Relaxed structures from a DFT study of Fe in place of Ti paired with a vacancy of O at the head-to-tail 90° domain wall on (101) in tetragonal PbTiO3

They can include metastable forms and reference structures, such as a clean host or a free molecule. Learned potentials proposed many of the starting structures, and made any amorphous part.

The defect with the wall at one place (FeO155Pb52Ti51, charge +1, net moment 5 μB), relaxed in r2SCAN+rVV10:
259
Lattice="5.7218 7.7498 0 -5.7218 7.7498 0 3.3436 -0.0001 37.0891" pbc="T T T"
O -4.177 5.813 0.41
O 1.544 5.813 0.409
O -4.177 9.688 0.41
O 1.544 9.688 0.41
O -1.308 1.938 0.469
O -1.308 5.813 0.469
O -1.308 9.688 0.469
O -1.308 13.563 0.468
O 0.14 3.876 1.835
O 0.14 7.751 1.835
O 5.862 7.751 1.835
O 0.14 11.625 1.835
Ti -0.048 1.938 2.095
Ti -0.048 5.813 2.095
Ti -0.048 9.688 2.095
Ti -0.048 13.563 2.095
Pb 2.718 3.876 2.224
Pb -3.004 7.75 2.224
Pb 2.718 7.75 2.224
Pb 2.718 11.625 2.224
O 1.488 1.938 3.273
O -1.371 5.813 3.286
O 1.488 5.813 3.273
O 4.351 5.813 3.286
O -1.371 9.688 3.286
O 1.488 9.688 3.273
O 4.351 9.688 3.286
O 1.488 13.563 3.273
O 2.802 3.876 4.692
O -2.919 7.75 4.691
O 2.802 7.75 4.692
O 2.803 11.625 4.692
Ti -3.172 5.813 4.957
Ti 2.549 5.813 4.957
Ti -3.173 9.688 4.957
Ti 2.549 9.688 4.957
Pb -0.428 3.875 5.065
Pb -0.428 7.75 5.065
Pb 5.293 7.75 5.064
Pb -0.428 11.625 5.064
O 1.241 1.938 6.138
O -1.613 5.813 6.133
O 1.241 5.813 6.139
O 4.109 5.813 6.133
O -1.613 9.688 6.133
O 1.241 9.688 6.138
O 4.109 9.688 6.133
O 1.242 13.563 6.138
O -0.308 3.875 7.56
O -0.308 7.751 7.56
O 5.413 7.75 7.559
O -0.309 11.626 7.559
Ti -0.572 1.937 7.813
Ti -0.572 5.813 7.813
Ti -0.572 9.688 7.813
Ti -0.573 13.563 7.813
Pb 2.169 3.875 7.925
Pb -3.553 7.75 7.923
Pb 2.169 7.75 7.925
Pb 2.169 11.625 7.923
O 1.001 1.937 8.988
O -1.874 5.813 9.002
O 1 5.813 8.989
O 3.846 5.813 9.001
O -1.874 9.687 9.002
O 1 9.689 8.988
O 3.848 9.689 9.002
O 0.999 13.563 8.99
O 2.3 3.874 10.419
O -3.42 7.749 10.417
O 2.3 7.752 10.419
O 2.302 11.626 10.417
Ti 2.042 1.936 10.667
Ti 2.044 5.813 10.667
Ti 2.041 9.689 10.667
Ti 2.042 13.563 10.665
Pb -0.943 3.873 10.77
Pb 4.779 7.748 10.778
Pb -0.943 7.752 10.77
Pb -0.943 11.628 10.778
O -2.107 5.813 11.849
O 3.613 5.813 11.846
O 0.731 1.937 11.854
O 0.739 5.813 11.86
O -2.112 9.686 11.85
O 0.731 9.688 11.854
O 3.61 9.69 11.85
O 0.738 13.563 11.856
O -0.795 3.876 13.268
O -0.795 7.749 13.268
O 4.917 7.75 13.27
O -0.805 11.625 13.27
Ti -1.029 5.813 13.515
Ti 4.691 5.813 13.532
Ti -1.022 9.684 13.52
Ti 4.699 9.691 13.52
Pb 1.718 3.869 13.587
Pb -4.004 7.739 13.606
Pb 1.718 7.755 13.587
Pb 1.718 11.635 13.606
O 0.518 1.929 14.678
O -2.352 5.813 14.71
O 0.538 5.813 14.692
O 3.358 5.813 14.718
O -2.351 9.693 14.732
O 0.518 9.697 14.678
O 3.371 9.682 14.732
O 0.515 13.563 14.692
O 1.875 3.879 16.077
O 1.875 7.747 16.077
O -3.862 7.756 16.087
O 1.86 11.619 16.087
Ti 1.917 1.953 16.324
Ti 1.855 5.812 16.289
Ti 1.918 9.671 16.324
Pb -0.951 3.887 16.449
Pb -0.951 7.737 16.449
Pb 4.844 7.819 16.404
Pb -0.878 11.555 16.403
Ti 1.883 13.562 16.36
O 0.432 1.954 17.511
O -2.4 5.813 17.498
O 0.441 5.813 17.516
O 3.308 5.813 17.501
O -2.423 9.68 17.52
O 0.432 9.672 17.511
O 3.299 9.695 17.52
O 0.472 13.563 17.566
O -0.973 3.882 18.901
Fe 4.664 5.812 18.852
O -0.973 7.743 18.901
O 4.808 7.765 18.938
O -0.913 11.61 18.938
Ti -0.745 5.813 19.176
Pb -3.413 7.797 19.245
Ti -0.708 9.722 19.171
Ti 5.014 9.652 19.171
Pb 2.309 11.578 19.245
Pb 2.212 3.844 19.328
Pb 2.213 7.781 19.328
O -2.288 9.661 20.337
O 3.433 9.714 20.338
O 0.603 1.966 20.36
O -2.326 5.813 20.35
O 0.569 5.813 20.357
O 3.451 5.813 20.373
O 0.603 9.66 20.36
O -3.617 7.707 21.738
O 2.105 11.669 21.738
O 2.142 3.859 21.781
O 2.142 7.767 21.781
Ti 2.379 1.91 22.03
Ti 2.418 5.813 22.032
Ti 2.379 9.716 22.03
Ti 2.467 13.563 22.108
Pb -0.322 3.873 22.168
Pb -0.322 7.753 22.168
Pb 5.333 7.79 22.195
Pb -0.389 11.586 22.195
O 0.819 13.563 23.138
O 0.818 1.912 23.195
O 0.842 5.813 23.21
O 3.71 5.813 23.226
O -2.024 9.675 23.193
O 0.818 9.714 23.195
O 3.698 9.701 23.193
O -1.967 5.813 23.278
O -0.44 3.867 24.644
O -0.44 7.759 24.644
O 5.246 7.751 24.599
O -0.475 11.625 24.599
Ti -0.204 5.813 24.907
Ti 5.494 5.813 24.881
Ti -0.216 9.681 24.92
Ti 5.506 9.696 24.92
Pb 2.749 3.882 25.04
Pb 2.749 7.745 25.039
Pb -2.963 7.757 25.066
Pb 2.759 11.619 25.066
O 1.098 13.563 26.036
O 1.106 1.923 26.078
O -1.76 5.813 26.088
O 1.113 5.813 26.079
O 3.956 5.813 26.068
O -1.769 9.694 26.075
O 1.106 9.704 26.078
O 3.953 9.682 26.075
O 2.651 3.876 27.498
O -3.066 7.75 27.5
O 2.651 7.751 27.498
O 2.656 11.627 27.5
Ti 2.898 1.943 27.784
Ti 2.898 5.813 27.774
Ti 2.898 9.684 27.784
Ti 2.911 13.563 27.784
Pb 0.152 3.879 27.91
Pb 0.152 7.748 27.91
Pb 5.872 7.746 27.909
Pb 0.15 11.63 27.909
O 1.34 1.937 28.941
O 1.34 5.813 28.94
O 4.212 5.814 28.944
O 1.34 9.69 28.941
O 1.339 13.563 28.934
O -1.504 5.813 28.958
O -1.508 9.692 28.95
O 4.213 9.685 28.951
O 0.041 3.875 30.367
O 5.762 7.75 30.364
O 0.041 7.752 30.367
O 0.04 11.627 30.364
Ti 0.286 5.813 30.646
Ti 6.009 5.813 30.643
Ti 0.286 9.689 30.645
Ti 6.007 9.688 30.645
Pb 3.263 3.878 30.77
Pb 3.263 7.749 30.77
Pb -2.459 7.752 30.773
Pb 3.263 11.624 30.773
O 1.601 1.937 31.814
O -1.273 5.813 31.812
O 1.602 5.813 31.814
O 4.448 5.814 31.808
O -1.274 9.69 31.81
O 1.601 9.69 31.814
O 4.448 9.687 31.81
O 1.603 13.563 31.811
O 3.143 3.876 33.234
O -2.578 7.751 33.234
O 3.143 7.751 33.234
O 3.144 11.626 33.234
Ti 3.381 1.939 33.509
Ti 3.381 5.813 33.508
Ti 3.381 9.688 33.509
Ti 3.382 13.563 33.509
Pb 0.644 3.876 33.623
Pb 0.644 7.751 33.623
Pb 6.365 7.751 33.623
Pb 0.644 11.626 33.623
O 1.822 1.938 34.67
O -1.023 5.813 34.687
O 1.822 5.813 34.67
O 4.699 5.813 34.685
O -1.023 9.689 34.686
O 1.822 9.688 34.67
O 4.699 9.688 34.686
O 1.822 13.563 34.669
O 0.499 3.876 36.081
O 0.499 7.751 36.081
O 6.221 7.751 36.081
O 0.5 11.626 36.081
Ti 0.677 5.813 36.365
Ti 6.399 5.813 36.365
Ti 0.677 9.688 36.365
Ti 6.399 9.688 36.365
Pb 3.656 3.876 36.453
Pb -2.066 7.751 36.453
Pb 3.656 7.75 36.453
Pb 3.656 11.625 36.453

The defect with the wall at one place (FeO155Pb52Ti51, charge +1, net moment 5 μB), relaxed in r2SCAN+rVV10:
259
Lattice="5.7218 7.7498 0 -5.7218 7.7498 0 3.1135 -0.0001 37.0891" pbc="T T T"
O 1.33 1.939 0.407
O 1.33 5.814 0.406
O 1.33 9.689 0.407
O 1.33 13.564 0.407
O -1.524 5.814 0.465
O 4.198 5.814 0.465
O -1.524 9.689 0.465
O 4.198 9.689 0.465
O -0.077 3.876 1.832
O -0.077 7.751 1.833
O 5.645 7.751 1.832
O -0.077 11.626 1.832
Ti -0.266 1.939 2.088
Ti -0.266 5.814 2.088
Ti -0.266 9.689 2.088
Ti -0.266 13.563 2.088
Pb 2.499 3.876 2.217
Pb -3.222 7.751 2.217
Pb 2.499 7.751 2.217
Pb 2.499 11.626 2.217
O 1.27 1.939 3.269
O -1.589 5.814 3.281
O 1.27 5.814 3.269
O 4.133 5.814 3.282
O -1.589 9.689 3.282
O 1.27 9.689 3.269
O 4.133 9.688 3.282
O 1.27 13.563 3.269
O 2.582 3.876 4.688
O -3.139 7.751 4.688
O 2.582 7.751 4.688
O 2.583 11.626 4.688
Ti -3.395 5.813 4.95
Ti 2.326 5.813 4.951
Ti -3.395 9.688 4.951
Ti 2.326 9.688 4.951
Pb -0.651 3.875 5.055
Pb -0.651 7.751 5.055
Pb 5.071 7.75 5.055
Pb -0.651 11.626 5.055
O 1.02 1.937 6.134
O -1.833 5.813 6.126
O 1.02 5.813 6.134
O 3.888 5.813 6.127
O -1.834 9.688 6.127
O 1.02 9.689 6.134
O 3.888 9.688 6.127
O 1.021 13.563 6.135
O -0.53 3.875 7.555
O 5.191 7.75 7.555
O -0.531 7.751 7.555
O -0.531 11.626 7.555
Ti -0.796 5.813 7.803
Ti 4.924 5.813 7.805
Ti -0.797 9.688 7.804
Ti 4.925 9.687 7.804
Pb 1.944 3.875 7.918
Pb 1.944 7.75 7.918
Pb -3.778 7.75 7.915
Pb 1.944 11.625 7.915
O 0.775 1.938 8.985
O -2.098 5.813 8.992
O 0.775 5.813 8.985
O 3.623 5.813 8.995
O -2.097 9.687 8.995
O 0.775 9.688 8.985
O 3.624 9.688 8.995
O 0.773 13.563 8.986
O 2.077 3.874 10.414
O -3.644 7.75 10.412
O 2.077 7.751 10.415
O 2.078 11.625 10.412
Ti 1.812 1.935 10.66
Ti 1.815 5.812 10.661
Ti 1.812 9.689 10.66
Ti 1.811 13.562 10.658
Pb -1.169 3.872 10.754
Pb 4.552 7.745 10.767
Pb -1.169 7.752 10.754
Pb -1.17 11.629 10.767
O -2.331 5.812 11.832
O 3.39 5.812 11.84
O -2.335 9.688 11.841
O 3.387 9.687 11.841
O 0.507 1.938 11.85
O 0.512 5.812 11.853
O 0.507 9.687 11.85
O 0.515 13.562 11.857
O -1.022 3.875 13.261
O -1.022 7.749 13.261
O 4.696 7.75 13.272
O -1.026 11.625 13.272
Ti -1.278 5.812 13.49
Ti 4.448 5.812 13.52
Ti -1.265 9.682 13.501
Ti 4.457 9.692 13.501
Pb 1.471 3.862 13.593
Pb -4.256 7.733 13.625
Pb 1.471 7.762 13.593
Pb 1.466 11.64 13.625
O 0.295 1.939 14.686
O -2.584 5.812 14.682
O 0.294 5.812 14.695
O 3.13 5.812 14.702
O -2.574 9.7 14.71
O 0.295 9.686 14.686
O 3.148 9.675 14.71
O 0.282 13.562 14.711
O 1.637 3.881 16.085
O 1.637 7.744 16.084
O -4.108 7.755 16.102
O 1.614 11.619 16.102
Ti 1.417 5.812 16.306
Ti 1.457 1.938 16.351
Pb -1.507 7.734 16.437
Pb 4.208 7.825 16.383
Ti 1.457 9.686 16.351
Pb -1.514 11.548 16.383
Pb 4.215 11.64 16.437
Ti 1.437 13.562 16.393
O 0.084 1.957 17.548
O -2.745 5.812 17.488
O 0.09 5.812 17.543
O 2.976 5.812 17.485
O -2.766 9.692 17.504
O 0.084 9.668 17.548
O 2.956 9.683 17.504
O 0.146 13.562 17.647
Fe 4.284 5.812 18.868
O -1.388 7.743 18.913
O 4.334 11.632 18.913
O 4.4 3.86 18.963
O 4.4 7.765 18.962
Ti -1.165 5.812 19.174
Ti 4.596 9.649 19.175
Ti -1.126 9.725 19.175
Pb 1.801 3.85 19.343
Pb -3.829 7.798 19.261
Pb 1.802 7.774 19.343
Pb 1.893 11.577 19.261
O 3.013 1.914 20.346
O 3.013 9.711 20.346
O 0.144 5.813 20.369
O 3.029 5.813 20.377
O 0.178 9.655 20.378
O 5.9 9.72 20.377
O 2.97 13.563 20.353
O 7.404 7.707 21.743
O 1.682 11.669 21.743
O 1.721 3.86 21.789
O 1.721 7.765 21.789
Ti 1.959 1.911 22.035
Ti 2.001 5.813 22.038
Ti 1.959 9.715 22.036
Ti 2.046 13.563 22.113
Pb -0.738 3.874 22.164
Pb -0.738 7.752 22.164
Pb 4.915 7.793 22.198
Pb -0.806 11.582 22.198
O 6.122 5.813 23.145
O 3.277 1.926 23.199
O 0.422 5.813 23.218
O 3.291 5.813 23.234
O 0.397 9.713 23.204
O 3.277 9.7 23.199
O 6.119 9.662 23.203
O 3.333 13.563 23.283
O 4.821 3.875 24.606
O 4.821 7.751 24.605
O -0.868 7.759 24.651
O 4.854 11.617 24.651
Ti -0.629 5.813 24.909
Ti 5.069 5.813 24.883
Ti -0.642 9.679 24.923
Ti 5.08 9.697 24.923
Pb 2.325 3.882 25.041
Pb 2.324 7.744 25.041
Pb -3.388 7.757 25.068
Pb 2.334 11.619 25.068
O 6.393 5.813 26.042
O 3.524 1.944 26.079
O 0.685 5.813 26.084
O 3.528 5.813 26.072
O 0.678 9.702 26.085
O 3.524 9.682 26.079
O 6.4 9.674 26.084
O 3.533 13.563 26.091
O 2.219 3.876 27.502
O 7.946 7.75 27.503
O 2.219 7.751 27.502
O 2.224 11.626 27.503
Ti 2.466 1.943 27.785
Ti 2.466 5.814 27.775
Ti 2.466 9.684 27.785
Ti 2.479 13.563 27.783
Pb -0.279 3.879 27.908
Pb -0.279 7.748 27.908
Pb 5.441 7.747 27.907
Pb -0.281 11.63 27.907
O 0.906 5.814 28.943
O 3.779 5.814 28.947
O 6.627 5.813 28.936
O 0.907 9.69 28.944
O 6.629 9.687 28.944
O 3.78 1.942 28.953
O 3.78 9.685 28.953
O 3.784 13.563 28.96
O 5.325 3.877 30.366
O -0.396 7.752 30.369
O 5.325 7.75 30.366
O 5.326 11.625 30.369
Ti -0.15 5.814 30.644
Ti 5.572 5.814 30.641
Ti -0.151 9.689 30.643
Ti 5.571 9.688 30.643
Pb 2.827 3.878 30.766
Pb 2.827 7.75 30.766
Pb -2.894 7.753 30.769
Pb 2.828 11.625 30.769
O 4.01 1.94 31.81
O 1.164 5.814 31.815
O 4.011 5.814 31.809
O 6.887 5.814 31.812
O 1.163 9.69 31.815
O 4.01 9.688 31.81
O 6.885 9.688 31.815
O 4.011 13.564 31.812
O 2.702 3.877 33.233
O 2.702 7.751 33.233
O 8.424 7.751 33.233
O 2.703 11.626 33.233
Ti 2.94 1.94 33.505
Ti 2.94 5.814 33.504
Ti 2.94 9.688 33.505
Ti 2.941 13.564 33.505
Pb 0.205 3.877 33.618
Pb 0.205 7.752 33.618
Pb 5.926 7.751 33.618
Pb 0.204 11.626 33.618
O 4.256 1.94 34.685
O 1.38 5.814 34.668
O 4.256 5.814 34.684
O 7.102 5.814 34.667
O 1.38 9.689 34.668
O 4.256 9.688 34.685
O 7.102 9.689 34.668
O 4.257 13.564 34.686
O 5.776 3.877 36.078
O 0.054 7.751 36.078
O 5.776 7.751 36.078
O 5.776 11.626 36.078
Pb 3.214 3.877 36.446
Ti 0.233 5.814 36.36
Ti 5.955 5.814 36.36
Pb -2.508 7.751 36.446
Pb 3.214 7.751 36.446
Ti 0.233 9.689 36.36
Ti 5.955 9.689 36.36
Pb 3.214 11.626 36.446

The defect with the wall at one place (FeO155Pb52Ti51, charge +1, net moment 5 μB), relaxed in r2SCAN+rVV10:
259
Lattice="5.7218 7.7498 0 -5.7218 7.7498 0 2.8701 -0.0001 37.0891" pbc="T T T"
O 1.336 1.938 0.406
O 1.336 5.813 0.405
O 1.336 9.688 0.406
O 1.336 13.563 0.406
O -1.516 5.813 0.463
O 4.206 5.813 0.464
O -1.516 9.688 0.464
O 4.206 9.687 0.464
O -0.066 3.875 1.831
O -0.066 7.75 1.831
O 5.656 7.75 1.831
O -0.065 11.625 1.831
Ti -0.254 1.938 2.089
Ti -0.255 5.813 2.088
Ti -0.254 9.688 2.089
Ti -0.254 13.562 2.089
Pb 2.509 3.875 2.217
Pb -3.212 7.75 2.217
Pb 2.51 7.75 2.217
Pb 2.509 11.625 2.217
O 1.284 1.938 3.268
O -1.576 5.813 3.281
O 1.284 5.813 3.268
O 4.146 5.813 3.281
O -1.576 9.688 3.282
O 1.284 9.688 3.268
O 4.146 9.687 3.282
O 1.283 13.563 3.268
O 2.601 3.875 4.686
O -3.12 7.75 4.686
O 2.601 7.75 4.686
O 2.602 11.625 4.686
Ti -3.373 5.813 4.949
Ti 2.348 5.813 4.949
Ti -3.373 9.687 4.949
Ti 2.348 9.688 4.949
Pb -0.629 3.875 5.055
Pb -0.629 7.751 5.055
Pb 5.093 7.75 5.056
Pb -0.629 11.625 5.056
O 1.043 1.937 6.134
O -1.81 5.813 6.124
O 1.042 5.813 6.133
O 3.91 5.813 6.125
O -1.812 9.688 6.125
O 1.043 9.689 6.134
O 3.91 9.687 6.125
O 1.044 13.563 6.135
O -0.505 3.875 7.551
O 5.217 7.75 7.552
O -0.505 7.751 7.551
O -0.505 11.626 7.552
Ti -0.769 1.938 7.803
Ti -0.768 5.813 7.801
Ti -0.769 9.688 7.803
Ti -0.771 13.563 7.803
Pb 1.973 3.874 7.918
Pb -3.75 7.75 7.917
Pb 1.973 7.752 7.918
Pb 1.972 11.626 7.917
O 0.801 1.937 8.984
O -2.07 5.813 8.989
O 0.802 5.813 8.981
O 3.65 5.813 8.992
O -2.07 9.687 8.993
O 0.801 9.689 8.984
O 3.652 9.689 8.993
O 0.799 13.563 8.988
O 2.105 3.875 10.411
O -3.617 7.751 10.412
O 2.104 7.752 10.411
O 2.105 11.626 10.412
Ti 1.837 1.936 10.66
Ti 1.84 5.813 10.656
Ti 1.836 9.691 10.66
Ti 1.834 13.563 10.661
Pb -1.143 3.874 10.757
Pb 4.579 7.749 10.768
Pb -1.143 7.753 10.757
Pb -1.143 11.628 10.768
O -2.305 5.813 11.826
O 0.54 5.813 11.847
O 3.417 5.813 11.835
O -2.309 9.693 11.839
O 3.413 9.683 11.839
O 0.538 1.938 11.854
O 0.537 9.688 11.854
O 0.546 13.563 11.866
O -1.008 3.873 13.261
O 4.719 7.749 13.274
O -1.007 7.754 13.261
O -1.003 11.627 13.274
Ti -1.28 5.813 13.493
Ti 4.452 5.813 13.515
Ti -1.266 9.686 13.505
Ti 4.456 9.69 13.505
Pb 1.466 3.865 13.599
Pb -4.256 7.736 13.643
Pb 1.466 7.761 13.599
Pb 1.466 11.641 13.643
O 0.302 1.936 14.7
O -2.581 5.813 14.679
O 0.292 5.813 14.685
O 3.138 5.813 14.69
O -2.567 9.707 14.707
O 0.302 9.69 14.7
O 3.155 9.669 14.707
O 0.287 13.563 14.734
O 1.61 3.883 16.096
O 1.61 7.744 16.096
O -4.117 7.76 16.14
O 1.605 11.616 16.14
Ti 1.325 5.813 16.325
Ti 1.373 1.948 16.371
Pb 4.101 7.797 16.405
Ti 1.373 9.678 16.372
Pb -1.621 11.579 16.404
Ti 1.356 13.563 16.422
Pb -1.61 7.747 16.461
Pb 4.112 11.629 16.461
O -2.781 5.813 17.509
O 2.917 5.814 17.478
O -2.789 9.722 17.529
O 2.933 9.655 17.53
O 0.05 1.953 17.578
O 0.037 5.813 17.558
O 0.05 9.674 17.578
O 0.103 13.563 17.681
Fe 4.099 5.813 18.941
O -1.485 7.747 18.922
O 4.236 11.629 18.922
O 4.373 7.736 19.015
O -1.349 11.64 19.015
Ti -1.445 5.813 19.184
Pb -4.12 7.855 19.248
Ti 4.348 9.623 19.191
Ti -1.374 9.753 19.191
Pb 1.603 11.522 19.249
Pb 1.415 3.892 19.346
Pb 1.415 7.734 19.346
O 2.769 13.563 20.349
O 2.842 1.929 20.358
O -0.035 5.813 20.352
O 2.825 5.814 20.396
O 0.016 9.632 20.366
O 2.842 9.697 20.358
O 5.738 9.744 20.366
O 7.151 7.702 21.701
O 1.429 11.674 21.702
O 1.482 3.862 21.788
O 1.482 7.764 21.789
Ti 1.689 1.918 22.021
Ti 1.747 5.813 22.03
Ti 1.689 9.709 22.022
Ti 1.779 13.563 22.099
Pb -1.011 3.874 22.164
Pb -1.011 7.753 22.164
Pb 4.633 7.795 22.183
Pb -1.089 11.581 22.183
O 5.865 5.813 23.128
O 3.012 1.917 23.19
O 0.165 5.813 23.212
O 3.037 5.813 23.235
O 0.145 9.716 23.195
O 3.012 9.709 23.19
O 5.867 9.661 23.195
O 3.067 13.563 23.269
O 4.561 3.874 24.597
O -1.125 7.759 24.639
O 4.562 7.753 24.597
O 4.597 11.617 24.639
Ti -0.886 5.813 24.902
Ti 4.803 5.813 24.873
Ti -0.904 9.682 24.916
Ti 4.818 9.695 24.916
Pb 2.061 3.881 25.034
Pb 2.061 7.746 25.034
Pb -3.652 7.758 25.06
Pb 2.07 11.619 25.061
O 6.132 5.813 26.028
O 3.266 1.943 26.072
O 0.428 5.813 26.078
O 3.271 5.813 26.066
O 0.418 9.704 26.075
O 3.266 9.684 26.072
O 6.14 9.673 26.075
O 3.275 13.563 26.082
O 1.962 3.875 27.494
O 7.688 7.749 27.495
O 1.962 7.751 27.494
O 1.966 11.627 27.495
Ti 2.208 1.942 27.779
Ti 2.209 5.813 27.769
Ti 2.208 9.684 27.779
Ti 2.222 13.563 27.776
Pb -0.537 3.878 27.904
Pb -0.537 7.748 27.904
Pb 5.183 7.745 27.901
Pb -0.539 11.631 27.901
O 3.523 1.94 28.947
O 0.65 5.813 28.936
O 3.521 5.813 28.941
O 6.37 5.813 28.927
O 0.65 9.69 28.937
O 3.523 9.686 28.947
O 6.372 9.686 28.937
O 3.527 13.563 28.953
O 5.071 3.877 30.36
O 5.071 7.749 30.36
O -0.649 7.751 30.363
O 5.073 11.625 30.363
Ti -0.403 5.813 30.64
Ti 5.32 5.813 30.637
Ti -0.403 9.689 30.64
Ti 5.318 9.687 30.64
Pb 2.575 3.877 30.764
Pb 2.574 7.749 30.764
Pb -3.147 7.751 30.766
Pb 2.575 11.624 30.766
O 3.759 1.939 31.805
O 0.913 5.813 31.811
O 3.759 5.813 31.804
O 6.635 5.813 31.806
O 0.911 9.69 31.81
O 3.758 9.687 31.805
O 6.633 9.686 31.81
O 3.76 13.563 31.807
O 2.455 3.875 33.23
O 2.455 7.75 33.23
O 8.178 7.75 33.23
O 2.456 11.625 33.23
Ti 2.695 1.938 33.504
Ti 2.695 5.813 33.503
Ti 2.695 9.687 33.504
Ti 2.696 13.563 33.504
Pb -0.042 3.875 33.617
Pb -0.042 7.75 33.617
Pb 5.68 7.75 33.617
Pb -0.042 11.625 33.617
O 4.013 1.938 34.682
O 1.137 5.813 34.665
O 4.013 5.813 34.681
O 6.858 5.813 34.665
O 1.137 9.688 34.665
O 4.013 9.687 34.682
O 6.858 9.688 34.665
O 4.013 13.563 34.683
O 5.538 3.875 36.077
O 5.538 7.75 36.077
O -0.183 7.75 36.078
O 5.538 11.625 36.077
Pb 2.972 3.875 36.446
Ti -0.006 5.812 36.361
Ti 5.716 5.812 36.36
Pb 2.972 7.75 36.446
Pb -2.749 7.75 36.446
Ti -0.006 9.688 36.361
Ti 5.716 9.687 36.361
Pb 2.972 11.625 36.446
